Relaxed point defects in InGaAuAgO4 (P2/m)

Each is one defect in a periodic cell, named by the atoms that it adds and removes. Nearby atoms may have rearranged, and its site needn't be the most stable one. Unless it was free, the lattice is the bulk crystal's, which may come from another functional.

O in place of one Au atom (Ag8Au7Ga8In8O33, charge -1), loosely relaxed in r2SCAN:
64
Lattice="-3.6268 6.3231 -6.2078 -3.6268 -6.3231 -6.2078 -10.8837 0 -0.0059" pbc="T T T"
In -18.092 -0.001 -12.413
O -16.195 -0.002 -11.474
O -10.756 -0.003 -11.365
Au -10.88 -3.153 -9.309
Ag -13.623 -1.583 -9.335
Ag -7.906 -1.488 -9.328
Au -10.868 -0.002 -9.323
Ag -7.869 1.459 -9.33
Ag -13.614 1.579 -9.335
Au -10.875 3.146 -9.311
O -5.816 -0.002 -8.718
O -13.476 -4.709 -7.256
O -11.012 -3.17 -7.268
O -5.563 -3.162 -7.271
O -11.01 0.001 -7.282
O -11.012 3.174 -7.27
O -5.565 3.159 -7.269
O -13.477 4.707 -7.257
O -8.004 -4.745 -7.208
O -13.476 -1.578 -7.229
O -8.033 -1.597 -7.183
O -5.634 -0.004 -7.228
O -13.476 1.576 -7.228
O -8.032 1.594 -7.183
O -8.006 4.742 -7.209
In -14.52 0 -6.254
Ga -11.816 -4.796 -6.197
Ga -6.332 -4.752 -6.21
In -14.516 -3.167 -6.227
In -9.083 -3.174 -6.227
Ga -11.802 -1.591 -6.225
Ga -6.377 -1.612 -6.192
In -9.075 0 -6.236
Ga -11.802 1.589 -6.225
Ga -6.38 1.607 -6.186
In -14.515 3.163 -6.229
In -9.082 3.17 -6.228
Ga -6.333 4.748 -6.211
Ga -11.815 4.794 -6.199
O -10.111 -4.746 -5.229
O -4.666 -4.742 -5.225
O -12.591 -3.154 -5.166
O -10.128 -1.577 -5.238
O -4.682 -1.571 -5.239
O -12.598 -0.003 -5.176
O -7.149 0 -5.153
O -10.128 1.576 -5.237
O -4.683 1.57 -5.237
O -12.59 3.152 -5.168
O -10.109 4.742 -5.227
O -4.665 4.738 -5.226
O -7.142 -3.179 -5.148
O -7.144 3.175 -5.146
Au -12.686 -3.169 -3.118
Ag -9.985 -1.602 -3.137
Ag -4.521 -1.607 -3.118
Au -7.225 -0.004 -3.123
Au -1.822 -0.004 -3.114
Ag -9.99 1.594 -3.136
Ag -4.524 1.603 -3.117
Au -12.686 3.166 -3.12
O -7.313 -0.003 -1.104
O -1.912 -0.001 -1.061
In -5.431 -0.001 -0.009

O in place of one In atom (Ag8Au8Ga8In7O33, charge -1), loosely relaxed in r2SCAN:
64
Lattice="-3.6268 6.3231 -6.2078 -3.6268 -6.3231 -6.2078 -10.8837 0 -0.0059" pbc="T T T"
O -7.623 -0.004 -11.834
O -10.85 -0.012 -11.385
O -15.99 -0.016 -11.265
Au -10.84 -3.115 -9.31
Ag -13.607 -1.601 -9.317
Ag -8.099 -1.549 -9.286
Au -16.243 -0.008 -9.286
Au -10.885 -0.014 -9.329
Ag -8.114 1.536 -9.284
Ag -13.605 1.588 -9.317
Au -10.839 3.093 -9.309
O -10.971 -3.118 -7.268
O -10.96 -0.008 -7.279
O -10.969 3.103 -7.268
O -13.402 -4.739 -7.226
O -8.132 -4.724 -7.235
O -5.556 -3.25 -7.249
O -13.464 -1.594 -7.215
O -7.992 -1.597 -7.152
O -5.547 -0.007 -7.222
O -13.463 1.573 -7.216
O -7.991 1.578 -7.152
O -5.553 3.237 -7.247
O -13.399 4.713 -7.227
O -8.13 4.707 -7.237
Ga -6.423 -4.835 -6.347
In -14.476 -3.292 -6.3
In -14.475 3.269 -6.3
Ga -6.421 4.822 -6.348
Ga -11.854 -4.823 -6.168
In -9.084 -3.16 -6.171
Ga -11.786 -1.602 -6.227
Ga -6.318 -1.623 -6.189
In -14.495 -0.009 -6.211
In -9.05 -0.011 -6.171
Ga -11.785 1.581 -6.228
Ga -6.317 1.604 -6.187
In -9.079 3.143 -6.17
Ga -11.851 4.796 -6.173
In -9.136 6.314 -6.21
O -4.623 -1.692 -5.257
O -4.622 1.673 -5.257
O -4.732 -5.099 -5.21
O -10.12 -4.719 -5.209
O -7.081 -3.241 -5.157
O -10.118 -1.572 -5.181
O -12.563 -0.012 -5.198
O -10.116 1.553 -5.182
O -7.077 3.221 -5.157
O -10.119 4.7 -5.21
O -4.72 5.099 -5.213
O -12.599 -3.171 -5.141
O -7.085 -0.01 -5.129
O -12.599 3.145 -5.142
Au -1.913 -0.004 -3.164
Au -1.824 -3.131 -3.101
Ag -4.57 -1.641 -3.138
Ag -9.977 -1.536 -3.065
Au -7.231 -0.01 -3.093
Ag -9.971 1.524 -3.066
Ag -4.567 1.622 -3.137
Au -1.824 3.12 -3.102
O -2.22 -0.005 -1.19
O -7.366 -0.009 -1.069

O in place of one In atom (Ag8Au8Ga8In7O33, charge -3), loosely relaxed in r2SCAN:
64
Lattice="-3.6268 6.3231 -6.2078 -3.6268 -6.3231 -6.2078 -10.8837 0 -0.0059" pbc="T T T"
O -10.85 -0.045 -11.381
O -16.004 -0.037 -11.337
Ag -8.144 -1.538 -9.358
Ag -13.604 -1.628 -9.33
Au -16.229 -0.031 -9.342
Au -10.926 -0.019 -9.34
Ag -13.612 1.59 -9.339
Ag -8.298 1.566 -9.173
O -13.261 -4.617 -7.377
O -5.544 -3.238 -7.288
O -10.919 -3.07 -7.307
O -10.988 -0.007 -7.289
O -5.546 -0.038 -7.278
O -10.957 3.103 -7.289
O -5.569 3.126 -7.307
O -13.364 4.661 -7.281
O -8.07 -4.751 -7.248
O -13.461 -1.615 -7.215
O -7.993 -1.576 -7.248
O -13.474 1.582 -7.215
O -8.028 4.694 -7.229
O -7.99 1.531 -7.144
Ga -6.375 -4.858 -6.352
Ga -11.845 -4.842 -6.198
In -14.459 -3.359 -6.25
In -9.08 -3.159 -6.24
Ga -11.785 -1.609 -6.237
Ga -6.318 -1.635 -6.224
In -14.497 -0.031 -6.247
In -9.048 -0.033 -6.202
Ga -11.801 1.578 -6.24
Ga -6.303 1.569 -6.21
In -9.061 3.131 -6.215
In -14.506 3.298 -6.239
Ga -11.841 4.774 -6.217
Ga -6.297 4.766 -6.242
In -9.09 6.285 -6.232
O -10.101 -4.74 -5.261
O -4.62 -1.666 -5.274
O -4.63 1.567 -5.262
O -12.511 -3.158 -5.173
O -7.228 -3.092 -5.178
O -10.11 -1.567 -5.21
O -12.572 -0.019 -5.182
O -7.09 -0.041 -5.162
O -10.123 1.538 -5.24
O -12.563 3.125 -5.164
O -7.161 3.093 -5.168
O -4.792 4.615 -5.163
O -10.105 4.685 -5.242
O -3.799 -5.21 -5.147
O -5.148 -4.479 -4.976
Ag -9.906 1.538 -3.16
Ag -4.538 1.594 -3.156
Au -12.671 -3.183 -3.139
Au -7.292 -3.163 -3.13
Ag -9.967 -1.551 -3.099
Ag -4.507 -1.639 -3.147
Au -7.193 -0.033 -3.125
Au -1.865 -0.02 -3.118
Au -12.681 3.12 -3.13
Au -7.222 3.172 -3.131
O -7.314 -0.034 -1.101
O -2.066 -0.025 -1.112

O in place of one In atom (Ag8Au8Ga8In7O33, charge -2, atomic moments summing to 0.9 μB), loosely relaxed in r2SCAN:
64
Lattice="-3.6268 6.3231 -6.2078 -3.6268 -6.3231 -6.2078 -10.8837 0 -0.0059" pbc="T T T"
O -10.824 0.003 -11.38
O -7.372 0.929 -11.375
O -15.971 -0.041 -11.313
Ag -13.586 -1.602 -9.352
Ag -8.156 -1.563 -9.331
Au -16.223 -0.038 -9.32
Au -10.905 -0.008 -9.335
Ag -13.603 1.611 -9.329
Ag -8.349 1.588 -9.237
O -13.366 -4.665 -7.286
O -8.09 -4.743 -7.268
O -5.54 -3.241 -7.284
O -10.963 -3.1 -7.287
O -10.973 -0.013 -7.288
O -5.554 -0.042 -7.275
O -10.927 3.079 -7.305
O -5.573 3.132 -7.308
O -13.34 4.638 -7.284
O -13.446 -1.559 -7.244
O -7.993 -1.589 -7.226
O -7.999 1.524 -7.198
O -13.467 1.598 -7.216
O -8.019 4.705 -7.209
Ga -6.397 -4.846 -6.388
In -14.451 -3.225 -6.312
Ga -6.294 4.784 -6.254
Ga -11.858 -4.833 -6.169
In -9.081 -3.164 -6.231
Ga -11.78 -1.591 -6.233
Ga -6.322 -1.622 -6.214
In -14.495 0.005 -6.246
In -9.051 -0.028 -6.193
Ga -11.792 1.589 -6.24
Ga -6.315 1.582 -6.223
In -9.06 3.127 -6.208
In -14.507 3.304 -6.239
Ga -11.84 4.791 -6.201
In -9.097 6.297 -6.228
O -4.617 -1.65 -5.271
O -4.641 1.58 -5.271
O -10.109 -4.727 -5.238
O -7.153 -3.167 -5.189
O -12.571 -3.14 -5.17
O -10.111 -1.579 -5.203
O -12.565 -0.014 -5.179
O -7.101 -0.047 -5.165
O -10.122 1.536 -5.215
O -12.561 3.131 -5.163
O -7.19 3.052 -5.153
O -10.105 4.692 -5.249
O -4.928 -4.584 -5.087
O -4.828 4.571 -5.143
Ag -4.566 1.606 -3.169
Au -7.238 -3.183 -3.136
Au -1.832 -3.165 -3.131
Ag -9.966 -1.554 -3.102
Ag -4.495 -1.593 -3.132
Au -7.215 -0.018 -3.126
Au -1.861 -0.008 -3.124
Ag -9.964 1.508 -3.113
Au -12.671 3.115 -3.131
Au -7.269 3.15 -3.117
O -7.338 -0.001 -1.099
O -2.066 -0.01 -1.112

Ag in place of one O atom (Ag9Au8Ga8In8O31, charge +1), loosely relaxed in r2SCAN:
64
Lattice="-3.6268 6.3231 -6.2078 -3.6268 -6.3231 -6.2078 -10.8837 0 -0.0059" pbc="T T T"
In -7.151 0.001 -11.908
O -10.797 -0.003 -11.391
Ag -15.14 -0.022 -10.473
Ag -13.397 -1.836 -9.337
Ag -8.412 -1.806 -9.295
Au -10.925 0.002 -9.344
Au -6.407 0.031 -9.253
Ag -13.408 1.818 -9.341
Ag -8.467 1.806 -9.306
O -10.948 -3.103 -7.353
O -10.952 3.102 -7.35
O -8.02 -4.713 -7.252
O -5.558 -3.137 -7.318
O -11.003 -0.001 -7.284
O -5.556 3.139 -7.318
O -8.018 4.715 -7.254
O -13.45 -1.598 -7.23
O -8.036 -1.554 -7.223
O -5.609 0 -7.215
O -13.448 1.599 -7.23
O -8.038 1.551 -7.234
O -13.469 -4.847 -7.08
O -13.466 4.852 -7.078
Ga -11.729 -4.571 -6.419
Ga -11.728 4.569 -6.415
Ga -6.323 -4.757 -6.299
In -14.534 0.001 -6.292
Ga -6.321 4.756 -6.294
In -3.644 -3.168 -6.234
In -9.036 -3.123 -6.221
Ga -6.34 -1.558 -6.218
Ga -11.799 -1.538 -6.194
In -9.081 -0.001 -6.192
Ga -11.801 1.532 -6.193
Ga -6.34 1.559 -6.22
In -9.037 3.121 -6.232
In -3.642 3.169 -6.233
O -10.112 -4.747 -5.289
O -10.108 4.736 -5.286
O -4.765 -4.652 -5.207
O -12.548 -3.15 -5.21
O -7.143 -3.124 -5.197
O -10.128 -1.591 -5.198
O -4.655 -1.576 -5.234
O -12.611 -0.004 -5.153
O -10.128 1.587 -5.2
O -4.656 1.576 -5.236
O -12.549 3.145 -5.207
O -7.146 3.122 -5.207
O -4.759 4.653 -5.201
O -7.174 0.002 -5.122
Au -12.668 -3.198 -3.154
Au -7.264 -3.094 -3.179
Ag -4.481 1.545 -3.151
Au -7.256 3.11 -3.186
Au -12.667 3.196 -3.152
Ag -4.496 -1.535 -3.149
Au -12.679 -0.003 -3.086
Au -7.312 0.007 -3.098
Ag -10.07 -1.497 -3.035
Ag -10.063 1.474 -3.038
O -7.415 -0.002 -1.028
O -1.891 0 -1.041
In -5.395 -0.002 -0.103

Ag in place of one O atom (Ag9Au8Ga8In8O31, charge +3), loosely relaxed in r2SCAN:
64
Lattice="-3.6268 6.3231 -6.2078 -3.6268 -6.3231 -6.2078 -10.8837 0 -0.0059" pbc="T T T"
O -16.176 0.038 -11.412
O -10.833 -0.047 -11.401
Ag -13.81 0.567 -10.114
Au -10.999 -0.053 -9.361
Ag -13.449 -1.906 -9.291
Ag -8.198 -1.602 -9.317
Au -5.504 -0.023 -9.348
Ag -8.178 1.543 -9.313
Au -16.26 3.06 -9.332
Ag -13.459 2.87 -9.026
O -13.608 -4.767 -7.295
O -5.604 -3.205 -7.262
O -11.026 -0.045 -7.307
O -5.57 -0.037 -7.312
O -5.52 3.123 -7.285
O -10.971 3.185 -7.286
O -7.98 4.617 -7.284
O -8.107 -4.724 -7.163
O -10.945 -3.3 -7.223
O -13.444 -1.674 -7.182
O -8.025 -1.601 -7.223
O -13.456 1.569 -7.211
O -8.009 1.551 -7.235
O -13.458 4.723 -7.209
Ga -11.962 -4.758 -6.418
In -14.506 -0.027 -6.286
In -9.082 -0.017 -6.273
Ga -6.367 -4.775 -6.196
In -3.683 -3.19 -6.175
In -9.038 -3.128 -6.189
Ga -11.8 -1.608 -6.189
Ga -6.348 -1.585 -6.244
Ga -11.81 1.541 -6.231
Ga -6.338 1.54 -6.225
In -9.059 3.109 -6.21
Ga -11.799 4.709 -6.208
Ga -6.338 4.673 -6.226
In -3.686 6.275 -6.225
In -3.626 3.12 -6.123
O -10.138 1.547 -5.262
O -4.695 -4.793 -5.19
O -12.537 -3.287 -5.175
O -10.127 -1.624 -5.225
O -4.686 -1.587 -5.243
O -12.598 -0.044 -5.154
O -7.158 -0.028 -5.17
O -4.682 1.516 -5.223
O -7.14 3.124 -5.152
O -4.696 4.717 -5.206
O -10.09 4.794 -5.24
O -7.134 -3.19 -5.146
O -12.554 3.167 -5.144
Ag -4.494 -1.651 -3.168
Ag -10.13 1.727 -3.178
Au -7.182 -3.15 -3.116
Ag -10.054 -0.913 -3.135
Au -7.222 0.022 -3.132
Au -1.895 -0.021 -3.112
Ag -4.51 1.579 -3.113
Au -7.192 3.05 -3.1
Au -1.846 3.154 -3.095
O -1.998 -0.018 -1.065
O -7.355 0.072 -1.051
In -5.378 -0.115 -0.245

Ag in place of one O atom (Ag9Au8Ga8In8O31, charge +2, atomic moments summing to 0.8 μB), loosely relaxed in r2SCAN:
64
Lattice="-3.6268 6.3231 -6.2078 -3.6268 -6.3231 -6.2078 -10.8837 0 -0.0059" pbc="T T T"
O -10.794 -0.059 -11.403
O -16.205 -0.011 -11.402
Ag -13.972 0.785 -10.392
Au -10.95 -0.026 -9.356
Ag -13.494 -1.713 -9.319
Ag -8.22 -1.652 -9.275
Au -5.53 -0.056 -9.332
Ag -8.16 1.533 -9.32
Au -16.271 3.09 -9.322
Au -10.727 3.163 -9.308
Ag -13.384 2.841 -9.041
O -13.577 -4.772 -7.287
O -5.574 -3.21 -7.276
O -5.593 -0.057 -7.301
O -11.027 -0.04 -7.305
O -5.53 3.11 -7.273
O -10.966 3.162 -7.278
O -7.983 4.625 -7.276
O -8.064 -4.719 -7.179
O -10.96 -3.259 -7.225
O -13.453 -1.656 -7.21
O -8.066 -1.696 -7.162
O -8.015 1.534 -7.233
O -13.464 1.57 -7.206
O -13.467 4.705 -7.223
Ga -11.926 -4.756 -6.395
In -9.082 -0.056 -6.282
In -14.52 -0.031 -6.292
Ga -6.348 -4.781 -6.21
In -3.666 -3.19 -6.19
Ga -11.801 -1.607 -6.211
Ga -6.368 -1.625 -6.229
Ga -11.805 1.532 -6.227
Ga -6.351 1.529 -6.215
In -9.054 3.102 -6.208
Ga -11.798 4.696 -6.23
Ga -6.339 4.676 -6.215
In -3.673 6.272 -6.227
In -3.633 3.112 -6.127
In -9.083 -3.223 -6.001
O -10.126 1.535 -5.257
O -10.098 4.774 -5.252
O -4.675 -4.797 -5.204
O -12.563 -3.26 -5.172
O -10.16 -1.588 -5.201
O -4.681 -1.595 -5.244
O -12.617 -0.038 -5.163
O -7.161 -0.039 -5.171
O -4.69 1.508 -5.214
O -12.556 3.153 -5.154
O -4.686 4.711 -5.194
O -7.074 -3.213 -5.126
O -7.141 3.117 -5.147
Ag -4.485 -1.634 -3.165
Ag -10.052 1.801 -3.173
Ag -10.087 -0.903 -3.126
Au -7.241 0.007 -3.137
Au -1.9 -0.006 -3.122
Ag -4.521 1.586 -3.104
Au -7.211 3.098 -3.089
Au -1.83 3.157 -3.106
O -7.366 0.031 -1.067
O -1.972 -0.033 -1.076
In -5.362 -0.099 -0.229

Ag in place of one Ga atom (Ag9Au8Ga7In8O32, charge -2), relaxed in r2SCAN:
64
Lattice="-3.6268 6.3231 -6.2078 -3.6268 -6.3231 -6.2078 -10.8837 0 -0.0059" pbc="T T T"
In -12.708 -0.007 -12.406
O -10.739 -0.015 -11.366
O -16.362 -0.354 -11.274
Au -10.846 -3.039 -9.349
Ag -13.604 -1.58 -9.316
Ag -8.16 -1.581 -9.315
Au -5.475 -0.119 -9.279
Au -10.864 0.036 -9.322
Ag -8.119 1.579 -9.331
Au -10.865 3.132 -9.32
Ag -13.552 1.582 -9.249
O -13.774 -4.741 -7.36
O -10.844 -2.806 -7.361
O -5.583 -3.148 -7.261
O -11.002 0.07 -7.274
O -11.003 3.095 -7.27
O -8.018 -4.741 -7.21
O -8.002 -1.574 -7.202
O -13.476 -1.529 -7.233
O -5.547 0.017 -7.243
O -13.494 1.581 -7.181
O -8.009 1.58 -7.227
O -5.548 3.146 -7.241
O -13.478 4.69 -7.233
O -8.003 4.734 -7.199
Ag -11.79 -4.742 -6.215
Ga -6.35 -4.742 -6.21
In -14.497 -3.154 -6.227
In -9.083 -3.154 -6.197
Ga -6.349 -1.576 -6.21
Ga -11.789 -1.533 -6.213
In -9.068 -0.002 -6.246
In -3.628 0 -6.177
Ga -11.79 1.58 -6.213
Ga -6.348 1.579 -6.21
In -9.067 3.159 -6.241
In -3.628 3.16 -6.176
Ga -11.789 4.694 -6.213
Ga -6.348 4.736 -6.21
O -4.68 -4.744 -5.212
O -7.114 -3.15 -5.156
O -4.694 -1.573 -5.22
O -10.102 -1.529 -5.193
O -7.148 0.013 -5.179
O -12.576 0.065 -5.154
O -10.085 1.578 -5.246
O -4.687 1.58 -5.194
O -12.578 3.09 -5.152
O -7.148 3.142 -5.177
O -10.103 4.689 -5.193
O -4.693 4.734 -5.22
O -9.808 -4.743 -5.066
O -12.734 -2.812 -5.065
Ag -10.028 1.58 -3.177
Au -1.854 -3.049 -3.07
Ag -9.976 -1.581 -3.109
Ag -4.536 -1.581 -3.105
Au -7.218 -0.112 -3.143
Au -1.83 0.031 -3.1
Ag -4.577 1.583 -3.09
Au -1.83 3.127 -3.098
O -7.218 -0.35 -1.153
O -1.956 -0.011 -1.054
In -10.87 -0.008 -0.022

Ag in place of one Ga atom (Ag9Au8Ga7In8O32, charge -1, atomic moments summing to 0.9 μB), loosely relaxed in r2SCAN:
64
Lattice="-3.6268 6.3231 -6.2078 -3.6268 -6.3231 -6.2078 -10.8837 0 -0.0059" pbc="T T T"
O -10.753 -0.006 -11.366
O -16.331 -0.296 -11.286
Au -10.854 -3.055 -9.348
Ag -13.605 -1.58 -9.317
Ag -8.161 -1.581 -9.315
Au -5.473 -0.105 -9.281
Au -10.871 0.036 -9.32
Ag -13.574 1.577 -9.288
Ag -8.123 1.578 -9.325
Au -10.876 3.139 -9.317
O -13.625 -4.742 -7.277
O -5.569 -3.157 -7.262
O -10.875 -2.866 -7.348
O -10.996 0.06 -7.273
O -11 3.113 -7.269
O -5.552 3.151 -7.255
O -8.023 -4.741 -7.203
O -7.999 -1.565 -7.206
O -13.475 -1.544 -7.227
O -5.551 0.012 -7.247
O -13.482 1.579 -7.202
O -8.013 1.58 -7.217
O -13.478 4.704 -7.227
O -8.005 4.73 -7.206
Ag -11.79 -4.743 -6.213
Ga -6.348 -4.742 -6.21
In -9.068 -3.137 -6.217
In -3.628 -3.139 -6.207
Ga -6.348 -1.571 -6.207
Ga -11.786 -1.53 -6.217
In -9.065 0.003 -6.227
In -3.628 0.003 -6.192
Ga -11.79 1.58 -6.213
Ga -6.348 1.579 -6.21
In -9.067 3.156 -6.227
In -3.63 3.155 -6.195
Ga -11.793 4.691 -6.208
Ga -6.349 4.732 -6.213
In -9.067 6.302 -6.213
In -3.627 6.301 -6.203
O -4.672 -4.742 -5.217
O -7.127 -3.158 -5.155
O -4.692 -1.569 -5.213
O -10.102 -1.543 -5.198
O -12.579 0.047 -5.156
O -7.144 0.009 -5.165
O -10.098 1.58 -5.225
O -4.683 1.58 -5.203
O -12.583 3.1 -5.154
O -7.144 3.148 -5.174
O -10.104 4.705 -5.2
O -4.696 4.726 -5.216
O -9.955 -4.741 -5.149
O -12.686 -2.897 -5.092
Au -1.842 -3.075 -3.083
Ag -9.976 -1.58 -3.109
Ag -4.536 -1.581 -3.106
Au -7.23 -0.086 -3.129
Au -1.821 0.023 -3.102
Ag -10.006 1.583 -3.138
Ag -4.574 1.584 -3.095
Au -1.826 3.126 -3.1
O -7.266 -0.266 -1.125
O -1.942 -0.005 -1.056

Ag in place of one In atom (Ag9Au8Ga8In7O32, charge -2), loosely relaxed in r2SCAN:
64
Lattice="-3.6268 6.3231 -6.2078 -3.6268 -6.3231 -6.2078 -10.8837 0 -0.0059" pbc="T T T"
O -15.994 -0.009 -11.333
O -10.814 -0.001 -11.341
Ag -13.601 -1.604 -9.31
Ag -8.185 -1.567 -9.323
Au -16.238 -0.002 -9.329
Au -10.912 -0.001 -9.308
Ag -13.597 1.598 -9.312
Ag -8.19 1.582 -9.315
O -13.338 -4.607 -7.268
O -10.961 -3.112 -7.271
O -5.574 -3.145 -7.28
O -11.002 0 -7.264
O -5.558 0.002 -7.273
O -10.953 3.108 -7.268
O -5.574 3.151 -7.281
O -13.325 4.591 -7.279
O -8.052 -4.716 -7.203
O -13.471 -1.583 -7.192
O -8.018 -1.557 -7.219
O -13.468 1.576 -7.194
O -8.015 1.559 -7.214
O -8.05 4.714 -7.201
Ga -11.788 -4.766 -6.201
Ga -6.355 -4.756 -6.219
In -3.63 -3.226 -6.205
In -9.071 -3.14 -6.217
Ga -11.799 -1.586 -6.209
Ga -6.341 -1.583 -6.219
In -9.068 0 -6.213
In -3.627 -0.001 -6.209
Ga -11.796 1.581 -6.207
Ga -6.338 1.584 -6.218
In -9.066 3.137 -6.208
In -14.509 3.224 -6.22
Ga -11.783 4.753 -6.205
Ga -6.351 4.763 -6.223
O -10.088 -4.716 -5.224
O -7.184 -3.109 -5.158
O -10.122 -1.56 -5.212
O -4.67 -1.577 -5.23
O -12.58 -0.004 -5.153
O -7.135 -0.001 -5.161
O -10.119 1.556 -5.206
O -4.668 1.581 -5.233
O -7.175 3.111 -5.154
O -4.798 4.608 -5.158
O -10.085 4.714 -5.223
O -4.812 -4.595 -5.146
O -12.563 -3.153 -5.145
O -12.564 3.142 -5.144
Au -12.697 -3.162 -3.112
Au -7.255 -3.162 -3.109
Ag -9.949 -1.583 -3.111
Ag -4.541 -1.6 -3.113
Au -7.224 0 -3.117
Au -1.901 -0.001 -3.096
Ag -9.951 1.566 -3.103
Ag -4.537 1.604 -3.115
Au -12.696 3.161 -3.111
Au -7.255 3.161 -3.109
O -7.324 -0.001 -1.083
O -2.146 0.006 -1.092
Ag -10.884 -0.001 -0.014
In -5.442 -0.001 -0.005

Ag in place of one In atom (Ag9Au8Ga8In7O32, charge -1, atomic moments summing to 1 μB), relaxed in r2SCAN:
64
Lattice="-3.6268 6.3231 -6.2078 -3.6268 -6.3231 -6.2078 -10.8837 0 -0.0059" pbc="T T T"
O -10.798 -0.002 -11.353
O -15.988 -0.002 -11.302
Ag -13.593 -1.599 -9.311
Ag -8.168 -1.559 -9.338
Au -16.241 -0.008 -9.304
Au -10.899 -0.005 -9.316
Ag -13.591 1.595 -9.311
Ag -8.171 1.564 -9.338
Au -16.324 3.157 -9.319
O -5.566 -3.156 -7.275
O -10.992 -3.142 -7.269
O -10.997 0.001 -7.271
O -5.561 0.002 -7.256
O -10.99 3.146 -7.268
O -5.565 3.159 -7.276
O -13.407 -4.726 -7.202
O -8.06 -4.716 -7.213
O -13.469 -1.59 -7.199
O -8.019 -1.569 -7.218
O -13.468 1.59 -7.199
O -8.02 1.569 -7.219
O -13.406 4.728 -7.202
O -8.06 4.717 -7.212
Ga -6.361 -4.767 -6.251
Ga -6.359 4.768 -6.251
Ga -11.778 -4.769 -6.175
In -3.628 -3.201 -6.21
In -9.069 -3.145 -6.214
Ga -11.793 -1.587 -6.211
Ga -6.345 -1.585 -6.215
In -9.068 0 -6.213
In -3.628 0 -6.209
Ga -11.792 1.585 -6.211
Ga -6.344 1.586 -6.215
In -9.067 3.144 -6.211
In -14.51 3.201 -6.215
Ga -11.777 4.767 -6.174
O -10.078 -4.717 -5.214
O -4.731 -4.728 -5.223
O -7.147 -3.146 -5.156
O -10.117 -1.57 -5.207
O -4.67 -1.591 -5.226
O -12.578 -0.002 -5.171
O -7.14 -0.001 -5.154
O -10.118 1.568 -5.208
O -4.669 1.59 -5.226
O -7.145 3.142 -5.157
O -10.077 4.716 -5.213
O -4.731 4.725 -5.223
O -12.573 -3.16 -5.15
O -12.572 3.156 -5.15
Au -7.256 -3.164 -3.109
Ag -9.967 -1.566 -3.087
Ag -4.547 -1.599 -3.114
Au -7.24 -0.003 -3.109
Au -1.897 -0.004 -3.122
Ag -9.97 1.556 -3.087
Ag -4.545 1.597 -3.115
Au -7.256 3.158 -3.109
Au -1.814 3.158 -3.106
O -7.339 0.001 -1.071
O -2.149 0.003 -1.123
In -5.441 0 -0.005
Ag 0 0 -0.002

Ga in place of one O atom (Ag8Au8Ga9In8O31, charge +1), loosely relaxed in r2SCAN:
64
Lattice="-3.6268 6.3231 -6.2078 -3.6268 -6.3231 -6.2078 -10.8837 0 -0.0059" pbc="T T T"
In -7.169 -0.003 -11.99
O -10.838 0 -11.406
Ga -14.394 0.046 -10.014
Au -5.922 -0.008 -9.608
Au -16.276 3.116 -9.357
Au -16.281 -3.128 -9.349
Ag -13.274 -2.125 -9.287
Ag -8.267 -1.652 -9.288
Au -10.941 -0.003 -9.342
Ag -8.258 1.65 -9.293
Ag -13.225 2.168 -9.272
O -10.915 -3.114 -7.333
O -5.548 -3.145 -7.311
O -11.012 0.001 -7.264
O -5.608 -0.004 -7.318
O -10.909 3.12 -7.328
O -5.55 3.144 -7.318
O -8.035 -4.692 -7.242
O -13.442 -1.619 -7.175
O -8.055 -1.592 -7.199
O -13.442 1.616 -7.165
O -8.054 1.583 -7.207
O -8.027 4.694 -7.247
O -13.484 -4.827 -7.111
O -13.478 4.827 -7.106
Ga -11.751 -4.584 -6.448
Ga -11.749 4.579 -6.424
Ga -6.336 -4.753 -6.269
Ga -6.34 -1.547 -6.271
In -14.543 -0.002 -6.335
Ga -6.342 1.545 -6.275
Ga -6.336 4.751 -6.27
In -3.646 -3.165 -6.184
Ga -11.806 -1.538 -6.167
In -9.081 -0.002 -6.226
Ga -11.807 1.53 -6.159
In -9.048 3.144 -6.159
In -3.649 3.163 -6.186
In -9.048 -3.148 -6.142
O -10.227 -4.863 -5.283
O -10.214 4.853 -5.273
O -4.761 -4.67 -5.193
O -12.533 -3.18 -5.198
O -7.117 -3.134 -5.185
O -10.132 -1.584 -5.179
O -4.678 -1.555 -5.246
O -7.165 0 -5.166
O -10.128 1.581 -5.18
O -4.684 1.553 -5.247
O -7.13 3.134 -5.192
O -12.536 3.17 -5.188
O -4.765 4.664 -5.193
O -12.622 -0.007 -5.122
Au -7.104 -3.107 -3.161
Ag -4.494 -1.566 -3.156
Ag -4.494 1.579 -3.154
Au -7.128 3.113 -3.167
Au -7.315 -0.004 -3.147
Au -1.833 -0.005 -3.063
Ag -10.103 -1.416 -3.037
Ag -10.092 1.426 -3.041
O -7.456 -0.005 -1.086
O -1.892 0.001 -1.023
In -5.424 -0.004 -0.199
